Relaxed structures: Fddd RuGa2(111) on P-3m1 Mg3Nb6O11(10-10)

2 cells of RuGa2(111) on 1 of Mg3Nb6O11(10-10), with [01-1] along [1-210]; the film is strained by +2.7% and −3.1% in the plane and +0.3% along its normal. The learned potential PET-MAD placed the film on the substrate, for up to three pairs of terminations. DFT then relaxed up to 6 Å on each side of the interface, with the rest of the substrate held and the rest of the film rigid, and the same atoms of each slab alone.

The interface (48 Ga, 15 Mg, 30 Nb, 55 O and 24 Ru atoms), relaxed in r2SCAN+rVV10:
172
Lattice="6.0312 0 0 0 7.4452 0 0 0 64" pbc="T T F"
O 4.824 3.696 7.777
O 3 5.991 8.697
Nb 5.971 2.555 8.764
Mg 3.034 0.416 8.903
O 0.068 6.155 8.853
Nb 4.674 4.863 9.43
O 1.443 1.285 9.501
O 4.641 1.26 9.557
Nb 1.466 4.984 9.617
O 3.043 3.733 10.348
Mg 0.011 0.005 10.418
Nb 1.42 2.619 11.157
Nb 4.659 2.612 11.171
O 1.441 6.153 11.244
O 4.619 6.17 11.179
O 0.022 1.3 12.009
Nb 6.011 4.863 11.995
O 3.03 1.413 12.091
Mg 3.067 6.892 12.163
O 1.503 3.713 12.985
O 4.513 3.724 12.978
Mg 0 0.567 13.867
O 0 6.053 13.867
Nb 3.016 2.581 13.995
O 3.016 6.161 13.977
O 1.603 1.284 14.793
O 4.428 1.284 14.793
Nb 1.618 4.864 14.802
Nb 4.413 4.864 14.802
Mg 3.016 0 15.609
O 0 3.723 15.609
Nb 1.618 2.581 16.415
Nb 4.413 2.581 16.415
O 1.603 6.161 16.424
O 4.428 6.161 16.424
O 3.016 1.284 17.24
Nb 3.016 4.864 17.222
O 0 1.393 17.35
Mg 0 6.878 17.35
O 1.508 3.723 18.22
O 4.523 3.723 18.22
Mg 3.016 0.567 19.091
O 3.016 6.053 19.091
Nb 0 2.581 19.218
O 0 6.161 19.201
O 1.413 1.284 20.016
O 4.619 1.284 20.016
Nb 1.398 4.864 20.025
Nb 4.634 4.864 20.025
Mg 0 0 20.832
O 3.016 3.723 20.832
Nb 1.398 2.581 21.639
Nb 4.634 2.581 21.639
O 1.413 6.161 21.647
O 4.619 6.161 21.647
Nb 0 4.864 22.445
O 0 1.284 22.463
O 3.016 1.393 22.573
Mg 3.016 6.878 22.573
O 1.508 3.723 23.443
O 4.523 3.723 23.443
Mg 0 0.567 24.314
O 0 6.053 24.314
Nb 3.016 2.581 24.441
O 3.016 6.161 24.424
O 1.603 1.284 25.239
O 4.428 1.284 25.239
Nb 1.618 4.864 25.248
Nb 4.413 4.864 25.248
Mg 3.016 0 26.055
O 0 3.723 26.055
Nb 1.618 2.581 26.862
Nb 4.413 2.581 26.862
O 1.603 6.161 26.87
O 4.428 6.161 26.87
O 3.016 1.284 27.686
Nb 3.016 4.864 27.669
O 0 1.393 27.796
Mg 0 6.878 27.796
O 1.514 3.728 28.68
O 4.539 3.722 28.653
Mg 3.001 0.57 29.541
O 3.004 6.037 29.539
O 0.019 6.145 29.635
Nb 0.018 2.578 29.671
O 4.612 1.287 30.417
Nb 4.63 4.862 30.441
O 1.402 1.306 30.483
Nb 1.4 4.87 30.53
O 2.985 3.7 31.227
Mg 6.019 7.44 31.237
O 4.593 6.151 31.995
Nb 4.582 2.597 32.076
O 1.377 6.19 32.119
Nb 1.379 2.595 32.156
O 5.967 1.239 32.83
O 2.967 1.395 32.962
Nb 5.938 4.877 32.952
Mg 3.054 6.889 33.016
O 4.345 3.809 33.631
Ga 5.948 1.086 34.739
Ga 3.037 4.65 34.751
Ga 2.815 1.483 35.025
Ga 0.077 5.484 35.636
Ru 1.198 3.257 35.705
Ru 4.162 6.95 35.797
Ru 1.147 0.321 36.78
Ru 4.242 4.144 36.929
Ga 5.026 1.785 36.978
Ga 2.179 5.531 37.044
Ga 2.358 2.524 37.809
Ga 5.3 6.265 38.031
Ga 3.199 0.214 38.288
Ga 0.272 3.895 38.274
Ga 0.305 1.04 39.149
Ga 3.271 4.7 39.228
Ru 4.295 2.439 39.507
Ru 1.292 6.196 39.526
Ru 1.327 3.186 40.434
Ru 4.342 6.909 40.434
Ga 2.342 0.931 40.733
Ga 5.358 4.654 40.733
Ga 5.427 1.695 41.656
Ga 2.411 5.418 41.656
Ga 3.356 3.104 41.984
Ga 0.34 6.827 41.984
Ga 3.432 0.141 42.907
Ga 0.416 3.863 42.907
Ru 1.43 1.609 43.201
Ru 4.445 5.331 43.201
Ru 4.484 2.34 44.139
Ru 1.468 6.063 44.139
Ga 5.499 0.086 44.438
Ga 2.484 3.808 44.438
Ga 2.552 0.85 45.36
Ga 5.568 4.572 45.36
Ga 0.482 2.258 45.689
Ga 3.497 5.981 45.689
Ga 3.573 3.017 46.612
Ga 0.558 6.74 46.612
Ru 4.587 0.763 46.906
Ru 1.571 4.486 46.906
Ru 1.609 1.495 47.843
Ru 4.625 5.217 47.843
Ga 5.641 2.962 48.142
Ga 2.625 6.685 48.142
Ga 5.709 0.004 49.065
Ga 2.694 3.726 49.065
Ga 3.639 1.412 49.393
Ga 0.623 5.135 49.393
Ga 0.699 2.172 50.316
Ga 3.715 5.894 50.316
Ru 4.728 3.64 50.61
Ru 1.712 7.362 50.61
Ru 4.769 0.662 51.508
Ru 1.753 4.385 51.508
Ga 2.755 2.123 51.855
Ga 5.771 5.846 51.855
Ga 5.846 2.945 52.771
Ga 2.831 6.668 52.771
Ga 0.729 0.615 53.147
Ga 3.744 4.338 53.147
Ga 3.981 1.353 53.962
Ga 0.965 5.075 53.962
Ru 1.868 2.784 54.191
Ru 4.883 6.507 54.191
Ru 4.838 3.573 55.264
Ru 1.823 7.296 55.264
Ga 0.134 1.557 55.771
Ga 3.15 5.279 55.771
Ga 3.15 1.861 56.264
Ga 0.134 5.583 56.264

The strained slab of Fddd RuGa2(111) alone (48 Ga and 24 Ru atoms), relaxed in r2SCAN+rVV10:
72
Lattice="6.0312 0 0 0 7.4452 0 0 0 34.56" pbc="T T F"
Ga 5.66 1.347 6.539
Ga 2.644 5.069 6.539
Ga 2.688 1.656 7.035
Ga 5.705 5.38 7.036
Ru 0.968 3.331 7.557
Ru 3.983 7.054 7.557
Ru 0.951 0.406 8.574
Ru 3.967 4.13 8.575
Ga 4.83 1.816 8.845
Ga 1.814 5.539 8.846
Ga 2.102 2.558 9.665
Ga 5.117 6.28 9.666
Ga 2.999 0.213 10.041
Ga 6.015 3.935 10.041
Ga 0.069 1.044 10.945
Ga 3.084 4.766 10.945
Ru 4.077 2.493 11.277
Ru 1.061 6.216 11.277
Ru 1.107 3.224 12.192
Ru 4.123 6.946 12.192
Ga 2.123 0.969 12.491
Ga 5.139 4.691 12.491
Ga 5.207 1.733 13.414
Ga 2.192 5.455 13.414
Ga 3.136 3.141 13.742
Ga 0.121 6.864 13.742
Ga 3.213 0.178 14.665
Ga 0.197 3.901 14.665
Ru 1.21 1.646 14.959
Ru 4.226 5.369 14.959
Ru 4.264 2.378 15.897
Ru 1.249 6.101 15.897
Ga 5.28 0.123 16.195
Ga 2.264 3.846 16.195
Ga 2.333 0.887 17.118
Ga 5.349 4.609 17.118
Ga 0.262 2.295 17.447
Ga 3.278 6.018 17.447
Ga 3.354 3.055 18.37
Ga 0.338 6.777 18.37
Ru 4.367 0.8 18.664
Ru 1.352 4.523 18.664
Ru 1.39 1.532 19.601
Ru 4.405 5.255 19.601
Ga 5.421 3 19.9
Ga 2.406 6.722 19.9
Ga 5.49 0.041 20.823
Ga 2.474 3.764 20.823
Ga 3.419 1.45 21.151
Ga 0.404 5.172 21.151
Ga 0.48 2.209 22.074
Ga 3.495 5.932 22.074
Ru 4.509 3.677 22.368
Ru 1.493 7.4 22.368
Ru 4.549 0.699 23.266
Ru 1.534 4.422 23.266
Ga 2.536 2.161 23.613
Ga 5.552 5.883 23.613
Ga 5.627 2.983 24.529
Ga 2.611 6.705 24.529
Ga 0.509 0.653 24.905
Ga 3.525 4.375 24.905
Ga 3.762 1.39 25.72
Ga 0.746 5.113 25.72
Ru 1.648 2.822 25.948
Ru 4.664 6.544 25.948
Ru 4.619 3.611 27.023
Ru 1.604 7.333 27.023
Ga 5.946 1.594 27.529
Ga 2.93 5.317 27.529
Ga 2.93 1.898 28.022
Ga 5.946 5.621 28.022
